Crystal record: Mg2Zn4SbAs3 (Cm)

Mg2Zn4SbAs3 was derived from MgZn2P2 (P-3m1; itself a constructed crystal) by replacing P by As, then replacing 25% of the As by Sb in an ordered pattern.

We optimised the atoms and lattice with plane-wave PBEsol in our DFT code, keeping the symmetry. We then ran r2SCAN (GPAW) and mTASK (VASP) on the result.

Computing times, on virtual CPUs of a shared AMD EPYC server
Method | k-points | One run
PBEsol (our DFT code) | 8×8×8 | 3.4 min on 1 CPU
r2SCAN (GPAW) | 8×8×8 | not given
mTASK (VASP) | 8×8×8 | not given
HSE06 (our DFT code) | 8×8×8 | 1.7 min on 16 CPUs
One run is the wall time to compute the 10-atom cell from scratch, at fixed geometry with those k-points, plus any analysis of its bands, orbitals and charges, which differs between methods.

Spin-orbit coupling is left out of the properties listed below, though the crystal holds Sb. mTASK is a more strongly nonlocal form of the meta-GGA TASK, made for the gaps of low-dimensional materials. The density of states is a broadened average over interpolated bands, and can be 20% or more from the value at the Fermi level itself.

The crystal is monoclinic (Cm). Its primitive cell in fractional coordinates:
a, b, c = 4.089, 7.12, 7.922 Å; α, β, γ = 116.31°, 75.05°, 90°
Mg 0.9999 0.9808 0.0002
Mg 0.4916 0.5299 0.0168
Sb 0.112 0.2206 0.7759
As 0.6234 0.7064 0.7532
As 0.8774 0.7907 0.2452
As 0.3832 0.2864 0.2337
Zn 0.3122 0.0297 0.3756
Zn 0.8164 0.5113 0.3672
Zn 0.6902 0.9637 0.6195
Zn 0.1937 0.4805 0.6125

Property | Method and value
Band gap (eV) | PBEsol gives 0.00, r2SCAN gives 0.00, mTASK gives 0.72
Formation energy (eV/atom) | PBEsol gives −0.246
Volume per atom (Å³) | PBEsol gives 19.80
Density of states within 0.4 eV of E_F (states/eV per atom) | PBEsol gives 0.12, r2SCAN gives 0.06

It has no band gap in PBEsol.

Its PBEsol energy of mixing from MgZn2As2 and MgZn2Sb2 in the P-3m1 structure is +17 meV/atom.